Relaxed point defects in Mn5Al (Cmmm)

Each is one defect in a periodic cell, named by the atoms that it adds and removes. Nearby atoms may have rearranged, and its site needn't be the most stable one. Unless it was free, the lattice is the bulk crystal's, which may come from another functional.

One Mn vacancy (Al12Mn59, net moment 29.5 μB), relaxed in r2SCAN:
71
Lattice="0 11.0631 0 5.8049 -5.5316 7.7332 0 -22.1262 -15.4663" pbc="T T T"
Al 0 -16.655 -13.542
Mn 0 -12.905 -13.54
Mn 0 -9.164 -13.543
Mn 1.939 -20.258 -11.602
Mn 1.937 -16.577 -11.595
Mn 0 -14.749 -11.597
Mn 1.927 -12.878 -11.602
Mn 0 -11.042 -11.599
Mn 0 -7.346 -11.597
Mn 3.871 -23.967 -9.672
Mn 1.946 -18.451 -9.662
Al 3.869 -16.661 -9.664
Mn 1.933 -14.696 -9.666
Mn 0 -12.905 -9.666
Al 1.937 -11.129 -9.673
Mn 0 -9.166 -9.67
Al 0 -5.615 -9.664
Mn 3.911 -20.233 -9.635
Mn 3.884 -22.087 -7.733
Mn 3.894 -18.423 -7.733
Mn 1.939 -16.578 -7.733
Mn 3.872 -14.725 -7.733
Mn 1.937 -12.871 -7.733
Mn 0 -11.044 -7.733
Mn 1.927 -9.202 -7.733
Mn 0 -7.345 -7.733
Mn 0 -3.675 -7.733
Al 3.869 -16.661 -5.802
Mn 3.871 -12.904 -5.794
Al 1.937 -11.129 -5.793
Mn 3.911 -9.17 -5.831
Mn 1.946 -7.388 -5.804
Al 0 -5.615 -5.802
Mn 1.933 -3.633 -5.8
Mn 0 -1.842 -5.8
Mn 0 1.897 -5.797
Mn 3.866 -14.727 -3.869
Mn 3.868 -11.046 -3.862
Mn 1.939 -9.195 -3.864
Mn 3.878 -7.346 -3.869
Mn 1.937 -5.514 -3.872
Mn 0 -3.686 -3.869
Mn 1.927 -1.815 -3.864
Mn 0 0.021 -3.867
Mn 0 3.717 -3.869
Mn 3.859 -12.919 -1.929
Mn 3.872 -9.164 -1.933
Mn 1.934 -7.373 -1.939
Al 3.868 -5.597 -1.94
Mn 1.894 -3.638 -1.902
Mn 0 -1.842 -1.927
Al 1.936 -0.066 -1.931
Mn 0 1.899 -1.923
Al 0 5.471 -1.924
Mn 3.866 -11.047 0
Mn 3.868 -7.339 0
Mn 1.921 -5.492 0
Mn 3.878 -3.671 0
Mn 1.911 -1.829 0
Mn 0 0.021 0
Mn 1.932 1.87 0
Mn 0 3.722 0
Al 3.868 -5.597 1.94
Mn 3.859 -1.856 1.929
Al 1.936 -0.066 1.931
Mn 3.872 1.899 1.933
Mn 1.934 3.69 1.939
Mn 1.894 7.425 1.902
Mn 3.866 -3.663 3.869
Mn 3.868 0.017 3.862
Mn 3.878 3.717 3.869
